Relaxed structures: I41md NbP(001) on I4/mmm Ca4As2O(001)

2 cells of NbP(001) on 1 of Ca4As2O(001), with [110] along [010]; the film is strained by −3.9% and −3.9% in the plane and +3.6% along its normal. The learned potential PET-MAD placed the film on the substrate, for up to three pairs of terminations. DFT then relaxed up to 6 Å on each side of the interface, with the rest of the substrate held and the rest of the film rigid, and the same atoms of each slab alone.

The interface (6 As, 12 Ca, 10 Nb, 3 O and 10 P atoms), relaxed in r2SCAN+rVV10:
41
Lattice="4.5304 0 0 0 4.5304 0 0 0 50.4" pbc="T T F"
Ca 0.002 0.004 7.685
As 2.263 2.263 8.091
Ca 2.263 0 10.203
Ca 4.527 2.265 10.205
O 4.53 4.529 10.155
As 2.265 2.265 12.303
Ca 0 0 12.832
Ca 2.265 2.265 15.248
As 0 0 15.777
Ca 2.265 0 17.88
Ca 0 2.265 17.88
O 2.265 2.265 17.88
As 0 0 19.982
Ca 2.265 2.265 20.512
Ca 0 0 22.927
As 2.265 2.265 23.456
O 0.001 0.002 25.434
Ca 2.267 0.001 25.501
Ca 0.001 2.267 25.5
Ca 0.004 0.005 27.91
As 2.268 2.269 27.876
Nb 2.27 0.007 29.975
Nb 0.005 2.272 29.976
P 0.005 0.007 30.942
P 2.27 2.272 31.01
Nb 1.125 1.127 32.898
Nb 3.416 3.418 32.898
P 3.398 1.145 33.941
P 1.143 3.4 33.941
Nb 0.005 0.008 35.88
Nb 2.27 2.273 35.88
P 2.271 0.007 36.896
P 0.006 2.273 36.896
Nb 3.405 1.139 38.814
Nb 1.14 3.404 38.814
P 1.139 1.138 39.847
P 3.404 3.404 39.847
Nb 2.273 0.003 41.799
Nb 0.008 2.268 41.799
P 0.006 0.003 42.787
P 2.271 2.268 42.787

The strained slab of I41md NbP(001) alone (10 Nb and 10 P atoms), relaxed in r2SCAN+rVV10:
20
Lattice="4.5304 0 0 0 4.5304 0 0 0 25.92" pbc="T T F"
Nb 2.274 0.012 6.541
Nb 0.007 2.276 6.541
P 0.008 0.011 7.475
P 2.273 2.277 7.475
Nb 1.141 1.144 9.395
Nb 3.406 3.409 9.395
P 3.406 1.144 10.44
P 1.141 3.409 10.44
Nb 0.008 0.011 12.377
Nb 2.273 2.276 12.377
P 2.274 0.011 13.393
P 0.009 2.276 13.393
Nb 3.408 1.143 15.311
Nb 1.143 3.408 15.311
P 1.142 1.142 16.344
P 3.407 3.407 16.344
Nb 2.275 0.006 18.296
Nb 0.01 2.271 18.296
P 0.009 0.007 19.284
P 2.274 2.272 19.284
